Relaxed crystal structures

Na2Co2O5 (Ccc2), relaxed in r2SCAN+U:
{"group": "Ccc2", "cell": {"a": 6.639, "b": 15.911, "c": 5.457}, "sites": [["Na", "8d", 0.3299, 0.0695, 0.96], ["Co", "8d", 0.1501, 0.1488, 0.4571], ["O", "8d", 0.329, 0.0737, 0.3888], ["O", "8d", 0.0681, 0.1348, 0.766], ["O", "4c", 0.25, 0.25, 0.4108]]}

RbCoO2 (Ima2), relaxed in r2SCAN+U:
{"group": "Ima2", "cell": {"a": 5.689, "b": 8.43, "c": 5.498}, "sites": [["Co", "4b", 0.25, 0.127, 0], ["Rb", "4b", 0.25, 0.6286, -0.0002], ["O", "4a", 0, 0, 0.9166], ["O", "4b", 0.25, 0.1855, 0.324]]}

RbCoO2 (Ama2), relaxed in r2SCAN+U:
{"group": "Ama2", "cell": {"a": 9.901, "b": 10.193, "c": 5.808}, "sites": [["Co", "8c", 0.0756, 0.8328, 0], ["Rb", "4a", 0, 0.5, -0.0163], ["Rb", "4b", 0.25, 0.1559, -0.0237], ["O", "4a", 0, 0, 0.9769], ["O", "4b", 0.25, 0.8488, 0.0962], ["O", "8c", 0.9783, 0.7493, 0.2405]]}

CsCoO2 (C2), relaxed in r2SCAN+U:
{"group": "C2", "cell": {"a": 10.166, "b": 5.887, "c": 10.121, "beta": 90}, "sites": [["Cs", "4c", 0.0009, 0, 0.187], ["Cs", "4c", 0.1668, 0.4989, 0.2602], ["Co", "4c", 0.1673, 0.4743, 0.5665], ["Co", "4c", 0.1671, 0.4993, 0.9327], ["O", "2a", 0, 0.5742, 0], ["O", "2b", 0, 0.5017, 0.5], ["O", "4c", 0.1662, 0.47, 0.7534], ["O", "4c", 0.2163, 0.2099, 0.9987], ["O", "4c", 0.2248, 0.2025, 0.4897]]}
